Relaxed point defects in GaPt5Si (P4/mmm)

Each is one defect in a periodic cell, named by the atoms that it adds and removes. Nearby atoms may have rearranged, and its site needn't be the most stable one. Unless it was free, the lattice is the bulk crystal's, which may come from another functional.

One Pt vacancy (Ga8Pt39Si8), relaxed in r2SCAN:
55
Lattice="0 -7.8179 6.9583 -7.8179 0 6.9583 -15.6358 -15.6358 13.9165" pbc="T T T"
Si -1.954 -1.954 3.479
Pt -1.968 -3.918 4.951
Pt -3.918 -1.968 4.951
Ga -7.813 -7.813 6.958
Ga -3.914 -7.813 6.958
Pt -5.863 -5.863 6.958
Pt -2.262 -5.863 6.958
Ga -7.813 -3.914 6.958
Ga -3.914 -3.914 6.958
Pt -5.863 -2.262 6.958
Pt -7.809 -9.759 8.966
Pt -3.918 -9.759 8.966
Pt -9.759 -7.809 8.966
Pt -9.759 -3.918 8.966
Pt -5.863 -7.766 9.158
Pt -7.766 -5.863 9.158
Si -9.772 -9.772 10.437
Si -5.863 -9.772 10.437
Si -9.772 -5.863 10.437
Pt -5.863 -11.779 11.717
Pt -11.779 -5.863 11.717
Pt -9.759 -11.736 11.909
Pt -11.736 -9.759 11.909
Pt -7.809 -9.786 11.909
Pt -9.786 -7.809 11.909
Pt -5.863 -7.85 12.155
Pt -7.85 -5.863 12.155
Pt -9.465 -13.681 13.917
Ga -11.698 -11.698 13.917
Pt -9.772 -9.772 13.917
Pt -13.681 -9.465 13.917
Ga -7.847 -7.847 13.917
Pt -13.681 -15.668 15.678
Pt -15.668 -13.681 15.678
Pt -11.694 -13.681 15.678
Pt -13.681 -11.694 15.678
Pt -15.627 -17.604 15.924
Pt -11.736 -17.604 15.924
Pt -17.604 -15.627 15.924
Pt -17.604 -11.736 15.924
Si -13.681 -13.681 17.08
Si -13.681 -17.59 17.396
Si -17.59 -13.681 17.396
Pt -13.681 -15.584 18.675
Pt -15.584 -13.681 18.675
Pt -15.627 -17.577 18.867
Pt -17.577 -15.627 18.867
Pt -13.681 -19.512 19.114
Pt -19.512 -13.681 19.114
Ga -15.665 -19.516 20.875
Pt -17.59 -17.59 20.875
Ga -19.516 -15.665 20.875
Pt -19.597 -21.499 23.075
Pt -21.499 -19.597 23.075
Si -21.499 -21.499 24.67

One Ga vacancy (Ga7Pt40Si8), relaxed in r2SCAN:
55
Lattice="0 -7.8179 6.9583 -7.8179 0 6.9583 -15.6358 -15.6358 13.9165" pbc="T T T"
Pt -1.946 -3.92 4.883
Pt -3.92 -1.946 4.883
Ga -7.818 -7.818 6.958
Ga -3.84 -7.818 6.958
Pt -2.027 -5.791 6.958
Pt -5.73 -5.73 6.958
Ga -3.909 -3.909 6.958
Ga -7.818 -3.84 6.958
Pt -5.791 -2.027 6.958
Pt -7.818 -9.779 8.851
Pt -9.779 -7.818 8.851
Pt -5.857 -7.818 8.851
Pt -7.818 -5.857 8.851
Pt -3.898 -9.764 9.033
Pt -9.764 -3.898 9.033
Si -9.71 -9.71 10.413
Si -5.926 -9.71 10.413
Si -9.71 -5.926 10.413
Si -5.926 -5.926 10.413
Pt -9.764 -11.716 11.842
Pt -5.872 -11.716 11.842
Pt -11.716 -9.764 11.842
Pt -11.716 -5.872 11.842
Pt -7.818 -9.756 11.945
Pt -9.756 -7.818 11.945
Pt -5.88 -7.818 11.945
Pt -7.818 -5.88 11.945
Ga -11.796 -15.636 13.917
Pt -13.609 -13.609 13.917
Pt -9.906 -13.547 13.917
Ga -15.636 -11.796 13.917
Ga -11.727 -11.727 13.917
Pt -13.547 -9.906 13.917
Pt -9.844 -9.844 13.917
Pt -15.636 -17.574 15.888
Pt -17.574 -15.636 15.888
Pt -13.698 -15.636 15.888
Pt -15.636 -13.698 15.888
Pt -11.738 -17.582 15.991
Pt -11.738 -13.69 15.991
Pt -17.582 -11.738 15.991
Pt -13.69 -11.738 15.991
Si -17.528 -17.528 17.42
Si -13.743 -17.528 17.42
Si -17.528 -13.743 17.42
Si -13.743 -13.743 17.42
Pt -13.69 -19.556 18.8
Pt -19.556 -13.69 18.8
Pt -15.636 -17.597 18.982
Pt -17.597 -15.636 18.982
Pt -13.675 -15.636 18.982
Pt -15.636 -13.675 18.982
Pt -17.724 -17.724 20.875
Pt -19.534 -21.507 22.95
Pt -21.507 -19.534 22.95

One Si vacancy (Ga8Pt40Si7), relaxed in r2SCAN:
55
Lattice="0 -7.8179 6.9583 -7.8179 0 6.9583 -15.6358 -15.6358 13.9165" pbc="T T T"
Si -1.954 -1.954 3.479
Pt -1.958 -3.911 4.95
Pt -3.911 -1.958 4.95
Pt -5.863 -5.863 6.934
Ga -3.92 -3.92 6.938
Pt -1.954 -5.863 6.958
Pt -5.863 -1.954 6.958
Pt -7.816 -9.776 8.967
Pt -3.911 -9.776 8.967
Pt -9.776 -7.816 8.967
Pt -5.863 -7.82 8.966
Pt -7.82 -5.863 8.966
Pt -9.776 -3.911 8.967
Si -9.772 -9.772 10.437
Si -5.863 -9.793 10.437
Si -9.793 -5.863 10.437
Si -5.863 -5.863 10.437
Pt -5.863 -11.767 11.862
Pt -9.769 -11.729 11.908
Pt -11.729 -9.769 11.908
Pt -7.816 -9.776 11.908
Pt -9.776 -7.816 11.908
Pt -5.863 -7.82 11.909
Pt -11.767 -5.863 11.862
Pt -7.82 -5.863 11.909
Ga -15.624 -15.624 13.936
Ga -11.738 -15.624 13.936
Pt -13.681 -13.681 13.941
Pt -9.772 -13.681 13.917
Ga -15.624 -11.738 13.936
Ga -11.738 -11.738 13.936
Ga -7.807 -11.738 13.897
Pt -13.681 -9.772 13.917
Pt -9.772 -9.772 13.917
Ga -11.738 -7.807 13.897
Pt -15.634 -17.587 15.925
Pt -11.729 -17.587 15.925
Pt -17.587 -15.634 15.925
Pt -17.587 -11.729 15.925
Pt -13.681 -15.595 15.971
Pt -15.595 -13.681 15.971
Pt -11.767 -13.681 15.971
Pt -13.681 -11.767 15.971
Si -13.681 -17.569 17.396
Si -17.569 -13.681 17.396
Pt -13.681 -15.595 18.82
Pt -15.595 -13.681 18.82
Pt -13.681 -19.543 18.867
Pt -15.634 -17.587 18.866
Pt -17.587 -15.634 18.866
Pt -19.543 -13.681 18.867
Pt -17.59 -17.59 20.875
Ga -15.624 -15.624 20.855
Pt -19.543 -21.499 22.882
Pt -21.499 -19.543 22.882
